Relaxed surfaces of Pr2IClO8B4 (P1)

Miller indices refer to the conventional cell with roughly a = 4.2 Å, b = 6.6 Å, c = 8.5 Å, alpha = 82.4°, beta = 89.2°, gamma = 72.0°. A slab's termination, or an adsorbate's site, needn't be the most stable one. Unless it was free, the lattice is the bulk crystal's, which may come from another functional.

A (001) slab (8 B, 2 Cl, 2 I, 16 O and 4 Pr atoms), relaxed in r2SCAN+rVV10 with the first 15 atoms held:
32
Lattice="4.2131 0 0 2.046 6.275 0 0 0 31.617" pbc="T T F"
B 2.81 4.834 12.66
O 3.544 3.682 12.903
O 5.65 4.713 12.883
B 4.923 3.548 13.059
Pr 3.176 1.058 13.314
O 1.138 2.312 13.269
I 3.239 5.855 15.44
Cl 3.274 2.401 16.177
Pr 1.272 1.372 18.155
O 3.295 0.086 18.29
B 5.765 5.118 18.406
O 5.032 3.936 18.471
O 2.926 4.963 18.564
B 3.67 3.823 18.767
O 3.261 2.655 19.28
Cl 3.263 1.049 7.91
Pr 1.224 0.143 9.769
O 5.272 5.088 9.886
O 2.878 3.692 9.957
B 1.494 3.846 9.951
O 4.978 2.669 10.081
B 3.599 2.566 10.301
O 3.164 1.455 10.916
O 3.24 5.999 12.154
O 1.273 0.942 20.585
B 2.887 6.087 21.165
O 5.725 5.985 21.389
O 1.221 3.563 21.524
B 4.997 4.807 21.494
O 3.612 4.957 21.487
Pr 3.236 2.256 21.679
I 1.18 1.359 24.019
